Relaxed surfaces of Ca2Sb2S5 (P21/c)

Miller indices refer to the conventional cell with roughly a = 15.1 Å, b = 5.7 Å, c = 11.4 Å, beta = 111.0°. A slab's termination, or an adsorbate's site, needn't be the most stable one. Unless it was free, the lattice is the bulk crystal's, which may come from another functional.

A (100) slab (8 Ca, 20 S and 8 Sb atoms), relaxed in r2SCAN+rVV10:
36
Lattice="5.6892 0 0 0 11.3302 0 0 0 26.3069" pbc="T T F"
S 4.229 2.695 7.557
S 4.305 8.36 7.557
S 1.197 0.09 7.805
Ca 1.361 2.915 7.758
S 1.647 5.755 7.805
Ca 1.483 8.58 7.758
Sb 4.365 0.281 7.883
Sb 4.169 5.946 7.883
S 4.217 0.164 10.321
S 4.317 5.829 10.321
S 1.332 2.919 10.482
S 1.513 8.584 10.482
Ca 1.367 0.085 10.825
Ca 1.477 5.75 10.825
Sb 4.802 2.928 11.523
Sb 3.732 8.593 11.523
S 0.026 4.693 13.145
S 2.818 10.358 13.145
S 5.663 1.206 13.161
S 2.871 6.871 13.161
Sb 0.888 2.972 14.784
Sb 1.957 8.637 14.784
Ca 4.212 0.149 15.482
Ca 4.322 5.814 15.482
S 4.357 2.98 15.825
S 4.176 8.645 15.825
S 1.373 0.07 15.985
S 1.472 5.735 15.985
Sb 1.325 5.618 18.424
Sb 1.52 11.283 18.424
S 4.042 0.144 18.502
Ca 4.328 2.984 18.549
S 4.492 5.809 18.502
Ca 4.206 8.649 18.549
S 1.46 3.205 18.749
S 1.384 8.87 18.749

A (10-2) slab (16 Ca, 40 S and 16 Sb atoms), relaxed in r2SCAN+rVV10:
72
Lattice="5.6892 0 0 0 28.0542 0 0 0 26.3456" pbc="T T F"
S 4.207 9.708 7.544
Sb 4.403 12.141 7.538
S 1.16 12.2 7.506
S 4.327 23.735 7.544
S 1.684 26.227 7.506
Sb 4.13 26.168 7.538
Ca 1.376 9.445 7.764
Ca 1.468 23.472 7.764
S 0.147 6.936 8.522
S 2.698 20.963 8.522
S 4.112 12.651 9.95
S 4.421 26.678 9.95
S 4.392 4.146 10.303
Sb 0.874 5.185 10.266
Sb 4.856 8.41 10.292
Ca 1.256 12.499 10.299
S 4.142 18.173 10.303
Sb 1.97 19.212 10.266
Sb 3.678 22.437 10.292
Ca 1.589 26.526 10.299
Ca 4.463 1.42 10.472
S 1.225 9.719 10.456
Ca 4.071 15.447 10.472
S 1.62 23.746 10.456
S 1.6 1.296 10.599
S 1.245 15.324 10.599
S 0.171 6.81 12.026
S 2.674 20.837 12.026
Sb 1.441 1.598 13.055
S 1.536 4.037 13.081
Ca 4.391 4.502 13.123
S 1.785 12.167 13.137
Sb 1.403 15.625 13.055
S 1.308 18.064 13.081
Ca 4.143 18.529 13.123
S 1.06 26.194 13.137
S 4.629 1.482 13.209
Ca 1.546 9.147 13.223
S 3.905 15.509 13.209
Ca 1.298 23.174 13.223
S 4.381 9.611 13.265
Sb 4.286 12.051 13.291
S 4.153 23.639 13.265
Sb 4.248 26.078 13.291
S 3.015 6.839 14.32
S 5.519 20.866 14.32
S 4.445 12.352 15.747
S 4.089 26.379 15.747
S 4.069 3.93 15.89
Ca 1.618 12.228 15.873
S 4.465 17.957 15.89
Ca 1.226 26.256 15.873
Ca 4.1 1.15 16.046
S 1.547 9.502 16.042
Ca 4.433 15.177 16.046
S 1.297 23.529 16.042
Sb 2.012 5.239 16.054
Sb 3.719 8.464 16.079
Sb 0.833 19.266 16.054
Sb 4.815 22.491 16.079
S 1.268 0.998 16.395
S 1.577 15.025 16.395
S 2.991 6.713 17.824
S 5.543 20.74 17.824
Ca 4.221 4.204 18.581
Ca 4.313 18.231 18.581
S 4.005 1.448 18.839
Sb 1.559 1.508 18.808
S 1.362 3.941 18.801
Sb 1.286 15.535 18.808
S 4.529 15.476 18.839
S 1.482 17.968 18.801

A (101) slab (16 Ca, 40 S and 16 Sb atoms), relaxed in r2SCAN+rVV10:
72
Lattice="5.6892 0 0 0 21.855 0 0 0 34.1553" pbc="T T F"
S 1.467 20.663 7.722
Sb 4.707 20.828 7.765
S 4.477 1.051 9.048
Ca 1.607 1.046 9.315
S 4.469 19.209 9.599
Ca 1.606 18.849 9.938
S 2.864 16.445 10.737
S 1.709 3.269 11.126
Sb 4.223 3.381 11.307
Sb 1.914 14.378 11.43
S 1.534 21.219 11.49
S 4.082 13.526 12.044
Sb 4.883 20.624 11.979
S 0.006 18.273 12.365
S 4.352 5.508 12.548
Ca 1.528 5.478 12.841
S 4.355 1.784 13.139
Ca 4.143 16.072 13.316
Ca 1.5 1.361 13.49
S 1.313 15.49 13.717
Ca 4.125 11.89 14.2
S 1.299 11.859 14.344
S 5.626 20.972 14.577
S 1.198 7.638 14.665
Sb 0.851 18.7 14.725
Sb 4.385 7.658 14.806
S 1.559 3.795 14.984
S 4.396 17.872 15.571
Sb 1.423 13.927 15.672
Sb 3.762 3.094 15.795
S 3.911 14.089 15.839
S 2.854 0.75 15.984
S 4.197 9.802 16.115
Ca 1.341 9.874 16.389
S 4.236 6.113 16.661
Ca 1.39 5.745 17.072
Ca 4.299 20.323 17.084
S 1.453 19.955 17.494
Ca 4.348 16.194 17.766
S 1.493 16.266 18.041
S 2.835 3.463 18.172
S 1.778 11.98 18.316
Sb 1.927 1.119 18.361
Sb 4.266 12.141 18.484
S 1.293 8.196 18.584
S 4.13 0.418 19.171
Sb 1.304 18.411 19.349
Sb 4.838 7.368 19.431
S 4.491 18.43 19.49
S 0.063 5.096 19.578
S 4.391 14.209 19.811
Ca 1.564 14.178 19.955
S 4.376 10.578 20.438
Ca 4.19 2.852 20.665
Ca 1.546 9.996 20.839
S 1.334 2.429 21.016
Ca 4.161 20.59 21.314
S 1.337 20.56 21.607
S 5.683 7.795 21.79
S 1.607 12.542 22.111
Sb 0.806 5.444 22.176
S 4.156 4.85 22.665
Sb 3.775 11.69 22.726
Sb 1.466 0.832 22.849
S 3.98 0.944 23.029
S 2.825 9.623 23.418
Ca 4.083 7.22 24.218
S 1.22 6.859 24.557
Ca 4.082 3.167 24.84
S 1.212 3.163 25.107
Sb 0.982 5.241 26.391
S 4.223 5.405 26.433
